Relaxed crystal structures

InGeTe (R-3m), relaxed in r2SCAN+rVV10:
{"group": "R-3m", "cell": {"a": 4.185, "c": 36.903}, "sites": [["In", "6c", 0, 0, 0.2481], ["Ge", "6c", 0, 0, 0.1771], ["Te", "6c", 0, 0, 0.3794]]}

InGeTe (R-3m), relaxed in r2SCANh:
{"group": "R-3m", "cell": {"a": 4.199, "c": 37.773}, "sites": [["In", "6c", 0, 0, 0.2464], ["Ge", "6c", 0, 0, 0.1769], ["Te", "6c", 0, 0, 0.3825]]}

ScGeTe4 (Cmc21), relaxed in r2SCAN+rVV10:
{"group": "Cmc2_1", "cell": {"a": 3.92, "b": 16.217, "c": 11.223}, "sites": [["Sc", "4a", 0, 0.158, 0], ["Ge", "4a", 0, 0.2724, 0.2126], ["Te", "4a", 0, 0.1163, 0.7419], ["Te", "4a", 0, 0.2145, 0.4358], ["Te", "4a", 0, 0.3994, 0.6977], ["Te", "4a", 0, 0.4813, 0.4872]]}

Sc7Au2Te2 (Imm2), relaxed in r2SCAN+rVV10:
{"group": "Imm2", "cell": {"a": 3.843, "b": 14.384, "c": 9.076}, "sites": [["Sc", "2a", 0, 0, 0], ["Sc", "4d", 0, 0.1272, 0.4104], ["Sc", "4d", 0, 0.3162, 0.6245], ["Sc", "4d", 0, 0.3581, 0.2621], ["Au", "4d", 0, 0.2366, 0.9301], ["Te", "2a", 0, 0, 0.6612], ["Te", "2b", 0, 0.5, 0.759]]}

Sc7Hg2Te2 (Imm2), relaxed in r2SCAN+rVV10:
{"group": "Imm2", "cell": {"a": 4.103, "b": 14.047, "c": 8.996}, "sites": [["Sc", "2a", 0, 0, 0], ["Sc", "4d", 0, 0.1258, 0.4008], ["Sc", "4d", 0, 0.3146, 0.6207], ["Sc", "4d", 0, 0.3587, 0.251], ["Hg", "4d", 0, 0.2329, 0.9274], ["Te", "2a", 0, 0, 0.6592], ["Te", "2b", 0, 0.5, 0.7579]]}

Sc7Cu2Te2 (Imm2), relaxed in r2SCAN+rVV10:
{"group": "Imm2", "cell": {"a": 3.765, "b": 14.202, "c": 8.993}, "sites": [["Sc", "2a", 0, 0, 0], ["Sc", "4d", 0, 0.1312, 0.4132], ["Sc", "4d", 0, 0.3135, 0.6219], ["Sc", "4d", 0, 0.3547, 0.2645], ["Cu", "4d", 0, 0.2346, 0.931], ["Te", "2a", 0, 0, 0.6636], ["Te", "2b", 0, 0.5, 0.7615]]}

Sc7Ag2Te2 (Imm2), relaxed in r2SCAN+rVV10:
{"group": "Imm2", "cell": {"a": 3.874, "b": 14.386, "c": 9.107}, "sites": [["Sc", "2a", 0, 0, 0], ["Sc", "4d", 0, 0.1245, 0.4126], ["Sc", "4d", 0, 0.3149, 0.6293], ["Sc", "4d", 0, 0.3581, 0.2578], ["Ag", "4d", 0, 0.2339, 0.9334], ["Te", "2a", 0, 0, 0.6658], ["Te", "2b", 0, 0.5, 0.7599]]}
